Relaxed crystal structures

Nb2As4O11 (P-1), relaxed in r2SCAN:
{"group": "P-1", "cell": {"a": 6.92, "b": 7.466, "c": 9.887, "alpha": 80.53, "beta": 87.02, "gamma": 92.12}, "sites": [["As", "2i", 0.1139, 0.0386, 0.3004], ["As", "2i", -0.0091, 0.5508, 0.3164], ["As", "2i", 0.19, 0.8537, 0.0753], ["As", "2i", 0.3277, 0.3862, -0.0029], ["Nb", "2i", 0.4238, 0.1927, 0.6952], ["Nb", "2i", 0.453, 0.6967, 0.6788], ["O", "2i", 0.0442, 0.0352, 0.1256], ["O", "2i", 0.0445, 0.651, 0.1351], ["O", "2i", 0.1722, 0.2776, 0.6538], ["O", "2i", 0.1749, 0.6203, 0.7131], ["O", "2i", 0.281, 0.2209, 0.2738], ["O", "2i", 0.2813, 0.8614, 0.2524], ["O", "2i", 0.3672, 0.9489, 0.7291], ["O", "2i", 0.4071, 0.2351, 0.8922], ["O", "2i", 0.4504, 0.6049, 0.9041], ["O", "2i", 0.5222, 0.4696, 0.6617], ["O", "2i", 0.4702, 0.8017, 0.492]]}
